Relaxed point defects in TeBe4O7 (P63mc)

Each is one defect in a periodic cell, named by the atoms that it adds and removes. Nearby atoms may have rearranged, and its site needn't be the most stable one. Unless it was free, the lattice is the bulk crystal's, which may come from another functional.

One O vacancy (Be32O55Te8, charge +2), loosely relaxed in r2SCAN:
95
Lattice="-5.3658 0 8.7441 -5.3658 0 -8.7441 -5.3658 -9.2939 0" pbc="T T T"
Be -8.008 -4.622 -8.235
Be -5.365 -0.051 -8.235
Be -10.708 -7.748 -5.998
Be -9.388 -5.434 -5.985
Be -8.05 -3.107 -6.005
Be -6.695 -0.78 -6.012
O -10.727 -9.287 -5.505
O -9.414 -6.954 -5.466
O -8.059 -4.654 -5.496
O -6.732 -2.316 -5.47
Te -8.046 -7.741 -4.361
Te -5.382 -3.096 -4.367
Be -8.044 -4.655 -3.859
Be -5.356 -0.005 -3.866
O -12.054 -8.526 -3.297
O -9.408 -8.522 -3.269
O -9.382 -3.879 -3.29
O -6.731 -3.889 -3.251
O -5.371 -1.529 -3.272
O -8.044 -6.173 -3.246
Be -12.044 -8.538 -1.66
Be -9.415 -3.862 -1.695
Be -6.711 -8.563 -1.633
Be -9.389 -8.531 -1.636
Be -8.075 -6.174 -1.619
Be -6.744 -3.863 -1.622
Be -4.002 -3.846 -1.616
Be -5.358 -1.543 -1.639
O -8.042 -9.28 -1.103
O -12.06 -6.994 -1.132
O -9.358 -6.986 -1.082
O -10.723 -4.633 -1.087
O -8.085 -4.63 -1.088
O -9.404 -2.344 -1.084
O -6.679 -2.346 -1.088
O -4.04 -2.337 -1.098
O -8.024 -0.005 -1.135
O -5.357 -0.005 -1.121
O -6.711 -6.953 -1.032
O -5.389 -4.654 -1.034
Te -5.181 -6.303 -0.144
Te -10.739 -6.225 -0.003
Te -2.683 -1.552 0.001
Te -8.027 -1.533 -0.007
Be -8.49 -4.395 0.412
Be -5.355 -0.008 0.512
O -10.734 -7.77 1.104
O -5.354 -7.732 1.076
O -12.093 -5.428 1.096
O -9.367 -5.42 1.122
O -4.045 -5.428 1.083
O -8.037 -3.124 1.119
O -2.683 -3.124 1.101
O -9.394 -0.766 1.097
O -6.686 -0.766 1.102
O -4.038 -0.771 1.097
O -1.314 -0.772 1.097
Be -10.745 -7.756 2.744
Be -12.078 -5.424 2.747
Be -9.386 -0.775 2.75
Be -6.708 -0.758 2.74
Be -4.035 -0.772 2.726
Be -9.387 -5.43 2.778
Be -8.043 -3.1 2.773
O -6.696 -6.957 3.224
O -2.679 -0.019 3.239
O -12.062 -6.961 3.276
O -9.412 -6.967 3.277
Be -6.696 -5.431 3.26
O -10.731 -4.665 3.277
O -5.38 -4.659 3.255
O -8.043 -4.648 3.296
O -9.373 -2.323 3.281
O -6.728 -2.305 3.275
O -4.013 -2.313 3.264
O -8.048 -0.011 3.277
O -5.37 -0.002 3.255
Te -8.062 -7.777 4.351
Te -5.365 -3.058 4.374
Be -10.747 -9.292 4.879
Be -8.102 -4.608 4.943
O -9.403 -8.56 5.449
O -8 -6.176 5.429
O -12.047 -8.511 5.494
O -9.403 -3.886 5.51
O -6.719 -3.881 5.47
O -5.368 -1.52 5.488
Be -9.353 -8.621 7.044
Be -7.94 -6.183 7.036
Be -6.703 -3.866 7.116
Be -5.372 -1.552 7.121
O -9.261 -7.042 7.53
O -10.715 -9.291 7.628
O -8.045 -4.664 7.62
O -6.688 -2.338 7.646

One O vacancy (Be32O55Te8, charge +1, atomic moments summing to 0.8 μB), loosely relaxed in r2SCAN:
95
Lattice="-5.3658 0 8.7441 -5.3658 0 -8.7441 -5.3658 -9.2939 0" pbc="T T T"
Be -8.023 -4.636 -8.23
Be -5.366 -0.03 -8.228
Be -10.7 -7.774 -6.019
Be -9.352 -5.435 -6.021
Be -8.038 -3.111 -6.013
Be -6.693 -0.781 -6.01
O -9.413 -6.957 -5.459
O -8.035 -4.65 -5.49
O -6.719 -2.32 -5.479
O -5.359 -0.012 -5.487
Te -8.047 -7.745 -4.368
Te -5.37 -3.098 -4.371
Be -8.035 -4.655 -3.866
Be -5.357 -0.008 -3.86
O -12.055 -8.527 -3.282
O -9.406 -8.529 -3.271
O -8.053 -6.174 -3.267
O -9.373 -3.882 -3.295
O -6.729 -3.879 -3.269
O -5.364 -1.533 -3.273
Be -9.403 -3.867 -1.695
Be -12.065 -8.526 -1.646
Be -9.393 -8.533 -1.638
Be -6.715 -8.54 -1.634
Be -8.054 -6.2 -1.633
Be -6.708 -3.867 -1.632
Be -4.019 -3.855 -1.617
Be -5.359 -1.541 -1.638
O -13.416 -9.268 -1.115
O -8.052 -9.287 -1.106
O -12.1 -6.987 -1.112
O -9.383 -6.985 -1.105
O -6.749 -6.998 -1.122
O -10.718 -4.632 -1.095
O -8.07 -4.637 -1.103
O -5.368 -4.601 -1.118
O -9.402 -2.346 -1.093
O -6.694 -2.324 -1.107
O -4.04 -2.326 -1.098
O -5.369 0 -1.12
Te -10.745 -6.224 -0.014
Te -5.335 -6.218 -0.013
Te -2.68 -1.552 -0.002
Te -8.034 -1.526 -0.015
Be -8.443 -4.422 0.403
Be -5.355 -0.007 0.512
O -10.729 -7.769 1.101
O -5.321 -7.818 1.114
O -12.063 -5.414 1.1
O -9.35 -5.43 1.108
O -3.942 -5.427 1.112
O -8.022 -3.131 1.107
O -2.673 -3.117 1.099
O -9.394 -0.792 1.1
O -6.684 -0.77 1.1
O -4.039 -0.767 1.1
O -1.321 -0.779 1.101
Be -10.739 -7.757 2.74
Be -12.063 -5.424 2.744
Be -9.386 -0.783 2.745
Be -6.706 -0.76 2.737
Be -4.029 -0.772 2.727
Be -9.373 -5.436 2.763
Be -8.033 -3.109 2.76
Be -6.677 -5.439 3.223
O -5.363 -4.66 3.247
O -12.056 -6.964 3.27
O -9.403 -6.972 3.269
O -6.689 -6.966 3.253
O -10.713 -4.671 3.275
O -8.027 -4.66 3.288
O -9.363 -2.33 3.27
O -6.722 -2.309 3.272
O -4.005 -2.316 3.26
O -8.049 -0.014 3.263
O -5.365 -0.003 3.255
O -2.679 -0.024 3.262
Te -8.065 -7.774 4.374
Te -5.355 -3.066 4.37
Be -10.742 -9.291 4.886
Be -8.089 -4.623 4.945
O -12.057 -8.533 5.473
O -9.416 -8.533 5.474
O -8.035 -6.182 5.458
O -9.381 -3.872 5.49
O -6.706 -3.893 5.463
O -5.357 -1.525 5.48
Be -9.404 -8.531 7.107
Be -8.045 -6.186 7.102
Be -6.707 -3.872 7.115
Be -5.369 -1.545 7.12
O -9.375 -6.98 7.618
O -8.042 -4.647 7.621
O -6.688 -2.337 7.636
O -5.366 -0.007 7.629

One Be vacancy (Be31O56Te8, charge -2), loosely relaxed in r2SCAN:
95
Lattice="-5.3658 0 8.7441 -5.3658 0 -8.7441 -5.3658 -9.2939 0" pbc="T T T"
Be -8.056 -4.642 -8.227
Be -10.731 -7.769 -6.06
Be -6.688 -0.763 -6.062
Be -9.38 -5.423 -6.018
Be -8.042 -3.106 -6.019
O -9.404 -6.956 -5.462
O -8.042 -4.649 -5.48
O -6.725 -2.32 -5.454
O -5.365 -0.002 -5.483
Te -8.054 -7.747 -4.375
Te -5.366 -3.091 -4.364
Be -10.731 -9.292 -3.868
Be -8.047 -4.65 -3.85
O -12.047 -8.525 -3.267
O -9.416 -8.522 -3.268
O -8.051 -6.173 -3.269
O -9.372 -3.889 -3.274
O -6.719 -3.885 -3.256
O -5.365 -1.529 -3.255
Be -12.078 -8.536 -1.631
Be -9.385 -8.536 -1.631
Be -6.671 -8.54 -1.582
Be -8.032 -6.194 -1.631
Be -9.381 -3.861 -1.632
Be -6.705 -3.874 -1.605
Be -4.026 -3.873 -1.605
Be -5.365 -1.548 -1.607
O -13.404 -9.281 -1.109
O -10.731 -9.291 -1.114
O -8.058 -9.281 -1.109
O -12.089 -6.981 -1.103
O -9.372 -6.982 -1.102
O -6.725 -6.969 -1.105
O -10.731 -4.634 -1.11
O -8.051 -4.65 -1.118
O -5.365 -4.637 -1.084
O -9.398 -2.342 -1.11
O -6.693 -2.333 -1.085
O -4.036 -2.332 -1.084
Te -10.731 -6.198 -0.007
Te -5.366 -6.227 0.034
Te -8.07 -1.538 0.027
Te -2.658 -1.536 0.029
Be -8.041 -4.642 0.517
Be -5.365 -0.011 0.521
O -10.731 -7.761 1.103
O -5.364 -7.676 1.137
O -12.084 -5.414 1.1
O -9.379 -5.413 1.101
O -6.74 -5.384 1.106
O -3.992 -5.381 1.106
O -8.03 -3.147 1.105
O -2.699 -3.147 1.105
O -9.332 -0.818 1.134
O -6.655 -0.773 1.107
O -4.072 -0.768 1.107
O -1.395 -0.821 1.135
Be -10.731 -7.754 2.748
Be -12.076 -5.419 2.74
Be -9.386 -5.419 2.74
Be -6.717 -5.424 2.726
Be -8.054 -3.106 2.725
Be -9.408 -0.763 2.682
Be -6.702 -0.766 2.734
Be -4.029 -0.765 2.734
O -10.731 -9.29 3.276
O -12.055 -6.955 3.262
O -9.408 -6.955 3.262
O -6.693 -6.956 3.282
O -10.731 -4.667 3.275
O -5.366 -4.667 3.267
O -8.054 -4.649 3.264
O -9.372 -2.321 3.289
O -6.728 -2.318 3.263
O -4.003 -2.318 3.262
O -8.047 -0.016 3.272
O -2.682 -0.016 3.272
Te -8.043 -7.747 4.368
Te -5.365 -3.098 4.364
Be -10.731 -9.292 4.945
Be -8.049 -4.65 4.894
O -12.076 -8.509 5.466
O -9.388 -8.507 5.465
O -8.045 -6.173 5.475
O -9.376 -3.884 5.488
O -6.723 -3.891 5.47
O -5.365 -1.556 5.46
Be -8.065 -6.194 7.113
Be -6.716 -3.862 7.112
Be -9.425 -8.54 7.162
Be -5.365 -1.509 7.162
O -5.365 -0.001 7.439
O -9.37 -6.97 7.64
O -8.045 -4.649 7.627
O -6.698 -2.343 7.634

One Be vacancy (Be31O56Te8, charge -1, atomic moments summing to 0.9 μB), loosely relaxed in r2SCAN:
95
Lattice="-5.3658 0 8.7441 -5.3658 0 -8.7441 -5.3658 -9.2939 0" pbc="T T T"
Be -8.049 -4.646 -8.228
Be -10.732 -7.768 -6.023
Be -9.383 -5.419 -6.011
Be -8.047 -3.106 -6.013
Be -6.688 -0.765 -6.026
O -9.405 -6.96 -5.469
O -8.046 -4.648 -5.484
O -6.721 -2.318 -5.467
O -5.364 -0.002 -5.474
Te -8.046 -7.745 -4.374
Te -5.365 -3.099 -4.372
Be -10.731 -9.293 -3.856
Be -8.05 -4.649 -3.853
O -12.051 -8.525 -3.266
O -9.411 -8.524 -3.267
O -8.052 -6.173 -3.27
O -9.372 -3.885 -3.271
O -6.723 -3.881 -3.266
O -5.365 -1.532 -3.262
Be -12.075 -8.529 -1.629
Be -9.388 -8.528 -1.63
Be -6.67 -8.542 -1.589
Be -8.041 -6.193 -1.632
Be -9.385 -3.867 -1.631
Be -6.712 -3.874 -1.622
Be -4.021 -3.874 -1.622
Be -5.367 -1.544 -1.621
O -13.407 -9.278 -1.094
O -10.731 -9.292 -1.115
O -8.054 -9.278 -1.095
O -12.088 -6.98 -1.102
O -9.373 -6.981 -1.102
O -6.727 -6.975 -1.094
O -10.732 -4.634 -1.107
O -8.05 -4.649 -1.117
O -5.366 -4.631 -1.099
O -9.401 -2.339 -1.097
O -6.69 -2.334 -1.096
O -4.041 -2.334 -1.096
Te -10.73 -6.198 -0.001
Te -5.367 -6.203 0.01
Te -8.054 -1.547 0.016
Te -2.678 -1.546 0.014
Be -8.047 -4.646 0.516
Be -5.365 -0.005 0.52
O -10.73 -7.762 1.104
O -5.361 -7.692 1.137
O -12.088 -5.416 1.1
O -9.376 -5.414 1.101
O -6.734 -5.396 1.104
O -3.999 -5.392 1.104
O -8.032 -3.139 1.103
O -2.695 -3.137 1.103
O -9.346 -0.813 1.136
O -6.663 -0.775 1.105
O -4.062 -0.768 1.105
O -1.381 -0.808 1.136
Be -10.731 -7.754 2.748
Be -12.077 -5.42 2.739
Be -9.385 -5.419 2.739
Be -6.714 -5.42 2.732
Be -8.049 -3.106 2.73
Be -9.406 -0.765 2.715
Be -6.7 -0.77 2.737
Be -4.03 -0.769 2.737
O -10.731 -9.293 3.271
O -12.055 -6.955 3.264
O -9.407 -6.955 3.265
O -6.692 -6.96 3.275
O -10.731 -4.665 3.27
O -5.366 -4.668 3.27
O -8.051 -4.648 3.261
O -9.374 -2.319 3.279
O -6.728 -2.318 3.266
O -4.003 -2.317 3.264
O -8.05 -0.013 3.264
O -2.679 -0.013 3.264
Te -8.051 -7.745 4.37
Te -5.365 -3.097 4.366
Be -8.046 -4.649 4.892
Be -5.365 -0.002 4.935
O -12.074 -8.517 5.466
O -9.387 -8.518 5.466
O -8.044 -6.173 5.475
O -9.373 -3.882 5.479
O -6.724 -3.886 5.473
O -5.366 -1.554 5.465
Be -8.056 -6.193 7.113
Be -6.713 -3.867 7.113
Be -9.426 -8.542 7.157
Be -5.365 -1.506 7.156
O -5.365 0.001 7.449
O -8.047 -4.648 7.627
O -6.695 -2.339 7.649
O -9.37 -6.974 7.65

One Te vacancy (Be32O56Te7, charge -6), loosely relaxed in r2SCAN:
95
Lattice="-5.3658 0 8.7441 -5.3658 0 -8.7441 -5.3658 -9.2939 0" pbc="T T T"
Be -10.731 -9.155 -8.245
Be -8.176 -4.725 -8.235
Be -10.732 -7.755 -6.092
Be -9.382 -5.433 -6.102
Be -8.038 -3.13 -6.028
Be -6.67 -0.745 -6.028
O -6.713 -2.302 -5.481
O -9.417 -6.971 -5.406
O -8.007 -4.617 -5.434
O -5.365 -0.051 -5.393
Te -8.06 -7.725 -4.359
Te -5.361 -3.101 -4.358
Be -8.047 -4.631 -3.855
Be -5.364 -0.008 -3.813
O -8.096 -6.143 -3.306
O -9.373 -3.857 -3.261
O -6.78 -3.802 -3.309
O -12.062 -8.537 -3.235
O -9.396 -8.543 -3.233
O -5.367 -1.536 -3.232
Be -12.106 -8.503 -1.592
Be -9.354 -8.505 -1.59
Be -6.676 -8.451 -1.607
Be -7.945 -6.212 -1.596
Be -9.37 -3.886 -1.617
Be -6.644 -3.937 -1.588
Be -4.084 -3.936 -1.588
Be -5.365 -1.584 -1.586
O -6.864 -7.082 -1.257
O -5.364 -4.472 -1.254
O -12.056 -6.972 -1.095
O -9.405 -6.973 -1.095
O -10.731 -4.617 -1.127
O -8.067 -4.634 -1.132
O -9.42 -2.345 -1.122
O -6.715 -2.307 -1.085
O -4.014 -2.306 -1.086
O -8.039 -0.032 -1.108
O -5.364 -0.001 -1.09
O -2.689 -0.032 -1.104
Te -10.726 -6.181 -0.002
Te -8.068 -1.559 0.003
Te -2.659 -1.565 0
Be -7.922 -4.724 0.51
Be -5.363 -0.001 0.534
O -10.729 -7.78 1.12
O -12.057 -5.4 1.101
O -9.409 -5.391 1.101
O -8.088 -3.099 1.102
O -2.638 -3.101 1.103
O -9.408 -0.804 1.095
O -6.681 -0.762 1.116
O -4.043 -0.762 1.117
O -1.314 -0.817 1.095
O -5.372 -7.927 1.232
O -6.845 -5.349 1.22
O -3.886 -5.346 1.221
Be -6.716 -5.434 2.642
Be -10.73 -7.745 2.731
Be -12.105 -5.409 2.717
Be -9.359 -5.405 2.717
Be -8.058 -3.129 2.715
Be -6.718 -0.765 2.728
Be -4.009 -0.765 2.73
Be -9.423 -0.742 2.716
O -8.059 -0.008 3.248
O -5.364 -0.009 3.237
O -2.667 -0.008 3.248
O -12.05 -6.96 3.263
O -9.412 -6.957 3.261
O -6.68 -6.97 3.34
O -10.733 -4.667 3.272
O -5.366 -4.685 3.343
O -8.089 -4.615 3.31
O -9.385 -2.301 3.259
O -6.73 -2.307 3.265
O -4 -2.307 3.266
Te -8.045 -7.722 4.387
Te -5.367 -3.124 4.353
Be -8.049 -4.631 4.889
Be -5.363 -0.017 4.865
O -12.073 -8.613 5.395
O -9.386 -8.612 5.396
O -8 -6.142 5.439
O -9.316 -3.803 5.436
O -5.362 -1.547 5.45
O -6.725 -3.854 5.483
Be -9.418 -8.45 7.138
Be -8.15 -6.212 7.148
Be -6.726 -3.886 7.127
Be -5.363 -1.538 7.115
O -9.231 -7.082 7.491
O -8.027 -4.635 7.612
O -6.674 -2.344 7.622
O -5.364 -0.038 7.591

One Te vacancy (Be32O56Te7, charge -5, atomic moments summing to 0.8 μB), loosely relaxed in r2SCAN:
95
Lattice="-5.3658 0 8.7441 -5.3658 0 -8.7441 -5.3658 -9.2939 0" pbc="T T T"
Be -10.726 -9.164 -8.247
Be -8.159 -4.722 -8.237
Be -10.73 -7.755 -6.089
Be -9.384 -5.426 -6.098
Be -8.039 -3.128 -6.026
Be -6.674 -0.751 -6.022
O -6.714 -2.306 -5.477
O -9.41 -6.971 -5.429
O -8.012 -4.62 -5.438
O -5.363 -0.044 -5.408
Te -8.057 -7.724 -4.362
Te -5.368 -3.103 -4.349
Be -8.046 -4.639 -3.854
Be -5.363 -0.006 -3.821
O -8.088 -6.152 -3.297
O -9.37 -3.863 -3.266
O -6.761 -3.834 -3.291
O -12.058 -8.538 -3.238
O -9.396 -8.542 -3.237
O -5.363 -1.536 -3.235
Be -12.098 -8.507 -1.596
Be -9.361 -8.508 -1.595
Be -6.677 -8.453 -1.612
Be -7.965 -6.213 -1.598
Be -9.372 -3.885 -1.623
Be -6.659 -3.929 -1.59
Be -4.074 -3.932 -1.59
Be -5.364 -1.577 -1.591
O -6.852 -7.068 -1.223
O -5.368 -4.49 -1.201
O -12.059 -6.974 -1.094
O -9.399 -6.975 -1.092
O -10.732 -4.617 -1.128
O -8.067 -4.637 -1.134
O -9.421 -2.343 -1.122
O -6.706 -2.318 -1.082
O -4.02 -2.318 -1.083
O -8.039 -0.024 -1.101
O -5.363 -0.003 -1.096
O -2.686 -0.022 -1.099
Te -10.731 -6.183 0.003
Te -8.066 -1.561 0.001
Te -2.658 -1.562 0.003
Be -7.94 -4.716 0.509
Be -5.364 -0.002 0.53
O -10.728 -7.78 1.117
O -12.066 -5.403 1.096
O -9.4 -5.397 1.097
O -8.084 -3.101 1.1
O -2.642 -3.103 1.1
O -9.408 -0.795 1.097
O -6.682 -0.763 1.116
O -4.044 -0.764 1.115
O -1.312 -0.8 1.097
O -5.368 -7.899 1.208
O -6.832 -5.346 1.199
O -3.905 -5.337 1.204
Be -6.716 -5.427 2.642
Be -10.73 -7.745 2.732
Be -12.102 -5.407 2.716
Be -9.363 -5.406 2.717
Be -8.058 -3.127 2.717
Be -9.419 -0.751 2.723
Be -6.715 -0.767 2.731
Be -4.013 -0.767 2.732
O -5.364 -0.007 3.239
O -12.05 -6.955 3.26
O -9.413 -6.955 3.262
O -6.685 -6.971 3.313
O -10.733 -4.661 3.265
O -5.368 -4.676 3.326
O -8.086 -4.619 3.305
O -9.383 -2.307 3.268
O -6.732 -2.31 3.264
O -4 -2.31 3.264
O -8.058 -0.014 3.256
O -2.669 -0.013 3.252
Te -8.035 -7.725 4.379
Te -5.366 -3.12 4.365
Be -8.052 -4.641 4.889
Be -5.363 -0.008 4.869
O -12.064 -8.583 5.411
O -9.387 -8.594 5.408
O -8.004 -6.153 5.444
O -5.367 -1.54 5.448
O -6.733 -3.856 5.477
O -9.342 -3.842 5.452
Be -9.413 -8.454 7.13
Be -8.131 -6.216 7.144
Be -6.727 -3.886 7.12
Be -5.364 -1.533 7.109
O -9.244 -7.07 7.512
O -8.031 -4.638 7.61
O -6.673 -2.343 7.623
O -5.363 -0.03 7.593

One interstitial Be atom (Be33O56Te8, charge +2), loosely relaxed in r2SCAN:
97
Lattice="-5.3658 0 8.7441 -5.3658 0 -8.7441 -5.3658 -9.2939 0" pbc="T T T"
Be -7.967 -4.621 -8.248
Be -5.345 -0.088 -8.236
O -10.502 -7.753 -7.647
O -9.271 -5.617 -7.648
Be -9.084 -7.15 -7.187
Be -8.038 -3.091 -6.003
Be -6.711 -0.79 -6.002
Be -10.828 -7.799 -5.936
Be -9.394 -5.311 -5.94
O -9.335 -7.003 -5.62
O -8.039 -4.642 -5.489
O -6.708 -2.324 -5.49
O -5.366 -0.013 -5.487
Te -5.352 -3.104 -4.383
Te -7.983 -7.785 -4.337
Be -8.038 -4.629 -3.856
Be -5.377 -0.022 -3.849
O -12.051 -8.523 -3.273
O -9.404 -8.51 -3.303
O -8.065 -6.189 -3.306
O -9.372 -3.89 -3.278
O -6.714 -3.888 -3.283
O -5.353 -1.538 -3.28
Be -8.098 -6.188 -1.665
Be -6.734 -3.839 -1.668
Be -3.977 -3.84 -1.666
Be -6.705 -8.581 -1.632
Be -12.066 -8.525 -1.634
Be -9.396 -8.531 -1.641
Be -9.387 -3.877 -1.639
Be -5.355 -1.541 -1.646
O -13.416 -9.263 -1.078
O -8.051 -9.292 -1.123
O -12.105 -6.986 -1.079
O -9.38 -6.989 -1.129
O -6.761 -7.014 -1.126
O -8.04 -4.657 -1.134
O -10.726 -4.638 -1.103
O -5.353 -4.581 -1.12
O -9.397 -2.339 -1.098
O -6.686 -2.326 -1.127
O -4.031 -2.328 -1.115
O -5.36 -0.001 -1.131
Te -5.437 -6.156 -0.136
Te -10.714 -6.205 -0.011
Te -8.027 -1.566 -0.014
Te -2.684 -1.556 -0.009
Be -8.063 -4.641 0.501
Be -5.353 -0.009 0.503
O -10.728 -7.771 1.091
O -12.081 -5.438 1.11
O -9.355 -5.431 1.093
O -6.695 -5.44 1.076
O -8.022 -3.13 1.093
O -2.703 -3.134 1.101
O -9.381 -0.771 1.111
O -6.681 -0.771 1.092
O -4.03 -0.772 1.096
O -1.324 -0.742 1.1
Be -10.707 -7.766 2.723
Be -9.373 -5.428 2.734
Be -6.706 -5.424 2.737
Be -8.034 -3.113 2.732
Be -6.679 -0.789 2.722
Be -4.021 -0.778 2.732
Be -12.048 -5.405 2.751
Be -9.392 -0.808 2.75
O -13.408 -9.283 3.221
O -12.078 -6.983 3.228
O -8.031 -4.658 3.239
O -5.362 -4.66 3.248
O -9.404 -6.969 3.272
O -6.692 -6.968 3.253
O -10.717 -4.673 3.268
O -9.358 -2.325 3.265
O -6.717 -2.314 3.271
O -4.003 -2.319 3.27
O -5.356 -0.007 3.253
O -2.677 -0.021 3.271
Te -8.061 -7.756 4.376
Te -5.363 -3.083 4.377
Be -8.036 -4.65 4.873
Be -5.328 -0.027 4.88
O -12.017 -8.554 5.484
O -9.403 -8.536 5.483
O -8.037 -6.181 5.464
O -9.358 -3.885 5.46
O -6.711 -3.887 5.466
O -5.354 -1.534 5.484
Be -9.39 -8.551 7.102
Be -8.022 -6.179 7.085
Be -6.696 -3.876 7.101
Be -5.356 -1.56 7.115
O -9.377 -6.977 7.642
O -8.039 -4.647 7.626
O -5.36 -0.012 7.642
O -6.68 -2.341 7.656

One interstitial Be atom (Be33O56Te8, charge +1, atomic moments summing to 0.9 μB), loosely relaxed in r2SCAN:
97
Lattice="-5.3658 0 8.7441 -5.3658 0 -8.7441 -5.3658 -9.2939 0" pbc="T T T"
Be -7.979 -4.653 -8.222
Be -5.324 -0.063 -8.216
O -10.441 -7.865 -7.555
O -9.154 -5.617 -7.56
Be -9.138 -7.12 -7.157
Be -10.821 -7.84 -5.951
Be -9.364 -5.299 -5.954
Be -8.03 -3.09 -6
Be -6.703 -0.795 -5.997
O -9.344 -7.002 -5.567
O -8.019 -4.625 -5.468
O -6.699 -2.325 -5.489
O -5.366 -0.043 -5.45
Te -5.349 -3.106 -4.37
Te -7.998 -7.781 -4.346
Be -8.041 -4.623 -3.857
Be -5.37 -0.029 -3.831
O -12.047 -8.527 -3.265
O -9.393 -8.523 -3.286
O -8.09 -6.181 -3.32
O -9.375 -3.886 -3.28
O -6.733 -3.865 -3.293
O -5.35 -1.544 -3.264
Be -8.121 -6.184 -1.686
Be -6.747 -3.82 -1.681
Be -3.985 -3.839 -1.666
Be -6.711 -8.573 -1.644
Be -12.07 -8.521 -1.624
Be -9.392 -8.532 -1.63
Be -9.396 -3.871 -1.643
Be -5.353 -1.544 -1.631
O -6.819 -7.017 -1.216
O -5.378 -4.528 -1.192
O -13.415 -9.269 -1.075
O -12.098 -6.984 -1.075
O -9.394 -6.987 -1.131
O -10.729 -4.638 -1.113
O -8.055 -4.648 -1.145
O -9.398 -2.334 -1.114
O -6.693 -2.315 -1.124
O -4.025 -2.324 -1.107
O -5.36 -0.002 -1.123
O -2.684 -0.001 -1.115
Te -5.485 -6.132 -0.193
Te -10.718 -6.199 -0.007
Te -8.038 -1.566 -0.007
Te -2.676 -1.557 -0.002
Be -8.075 -4.635 0.504
Be -5.352 -0.008 0.509
O -10.724 -7.771 1.092
O -12.037 -5.401 1.117
O -9.37 -5.421 1.093
O -6.782 -5.386 1.098
O -8.039 -3.123 1.092
O -2.697 -3.134 1.106
O -9.392 -0.827 1.116
O -6.679 -0.771 1.091
O -4.028 -0.772 1.099
O -1.317 -0.748 1.105
Be -10.707 -7.764 2.721
Be -9.368 -5.428 2.733
Be -6.714 -5.423 2.705
Be -8.035 -3.118 2.727
Be -6.682 -0.788 2.716
Be -4.017 -0.777 2.73
Be -12.041 -5.401 2.755
Be -9.392 -0.815 2.754
O -13.408 -9.289 3.221
O -12.071 -6.979 3.233
O -6.686 -6.984 3.239
O -8.035 -4.655 3.249
O -5.352 -4.659 3.242
O -5.355 -0.009 3.244
O -9.397 -6.972 3.266
O -10.709 -4.677 3.284
O -9.353 -2.329 3.279
O -6.713 -2.317 3.262
O -3.999 -2.316 3.272
O -2.671 -0.024 3.266
Te -8.046 -7.755 4.374
Te -5.361 -3.092 4.377
Be -8.03 -4.652 4.871
Be -5.328 -0.03 4.87
O -8.009 -6.18 5.448
O -12.023 -8.569 5.465
O -9.391 -8.56 5.459
O -9.345 -3.878 5.457
O -6.714 -3.881 5.466
O -5.361 -1.535 5.475
Be -9.385 -8.531 7.092
Be -8.036 -6.192 7.083
Be -6.704 -3.881 7.106
Be -5.357 -1.549 7.113
O -9.341 -6.998 7.558
O -8.045 -4.649 7.633
O -5.361 -0.003 7.642
O -6.677 -2.341 7.652

One interstitial Te atom (Be32O56Te9, charge +4), loosely relaxed in r2SCAN:
97
Lattice="-5.3658 0 8.7441 -5.3658 0 -8.7441 -5.3658 -9.2939 0" pbc="T T T"
Be -8.01 -4.607 -8.252
Be -5.465 -0.075 -8.248
O -10.556 -7.793 -7.611
Be -9.416 -5.317 -6.007
Be -8.063 -3.097 -5.995
Be -6.751 -0.801 -5.97
Be -10.863 -7.792 -5.924
O -9.332 -7.046 -5.62
O -8.066 -4.653 -5.483
O -6.733 -2.33 -5.464
O -5.396 -0.016 -5.461
Te -5.382 -3.116 -4.362
Te -8.013 -7.727 -4.232
Be -8.064 -4.594 -3.852
Be -5.419 -0.034 -3.827
O -9.416 -8.525 -3.278
O -9.381 -3.881 -3.252
O -6.738 -3.888 -3.267
O -5.359 -1.54 -3.273
O -12.073 -8.531 -3.25
O -8.06 -6.151 -3.249
Be -6.725 -3.88 -1.664
Be -3.989 -3.849 -1.667
Be -5.326 -1.541 -1.654
Be -6.72 -8.564 -1.593
Be -12.046 -8.51 -1.64
Be -9.394 -8.533 -1.596
Be -8.077 -6.179 -1.589
Be -9.402 -3.894 -1.63
O -8.056 -9.285 -1.089
O -12.111 -6.993 -1.053
O -9.374 -6.989 -1.094
O -6.731 -7.002 -1.081
O -10.739 -4.633 -1.094
O -8.049 -4.645 -1.096
O -5.357 -4.606 -1.129
O -9.426 -2.33 -1.068
O -6.659 -2.342 -1.122
O -4.038 -2.337 -1.11
O -5.364 -0.004 -1.117
O -13.428 -9.235 -1.005
Te -5.413 -6.125 -0.063
Te -8.008 -1.626 -0.056
Te -10.713 -6.184 -0.002
Te -2.7 -1.569 0.002
Be -10.682 -9.291 0.503
Be -8.073 -4.655 0.531
O -10.781 -7.768 1.109
O -12.122 -5.463 1.111
O -3.953 -5.533 1.099
O -9.374 -5.423 1.118
O -6.716 -5.436 1.11
O -8.047 -3.106 1.113
O -2.705 -3.132 1.11
O -4.054 -0.782 1.108
O -1.34 -0.775 1.126
O -6.756 -0.678 1.099
O -9.34 -0.601 1.132
Te -13.752 -7.919 1.373
Be -10.681 -7.777 2.74
Be -12.072 -5.364 2.743
Be -6.633 -0.849 2.734
Be -4.028 -0.792 2.749
Be -9.394 -5.427 2.76
Be -6.722 -5.42 2.768
Be -8.052 -3.116 2.766
Be -9.491 -0.861 2.816
O -13.453 -9.2 3.124
O -12.16 -7.02 3.173
O -9.432 -6.969 3.298
O -6.71 -6.968 3.282
O -10.746 -4.683 3.283
O -8.053 -4.655 3.254
O -5.371 -4.679 3.275
O -9.387 -2.327 3.261
O -6.74 -2.312 3.283
O -4.029 -2.328 3.277
O -5.377 -0.014 3.263
O -2.703 -0.017 3.289
Te -8.076 -7.755 4.397
Te -5.371 -3.103 4.393
Be -8.056 -4.651 4.888
Be -5.332 -0.047 4.892
O -12.039 -8.557 5.495
O -9.425 -8.539 5.501
O -8.07 -6.189 5.485
O -9.378 -3.882 5.462
O -6.728 -3.89 5.472
O -5.374 -1.54 5.489
Be -9.429 -8.551 7.089
Be -8.022 -6.172 7.09
Be -6.716 -3.873 7.102
Be -5.403 -1.559 7.108
O -8.05 -4.649 7.625
O -9.341 -7.021 7.746
O -6.697 -2.343 7.662
O -5.381 -0.016 7.653
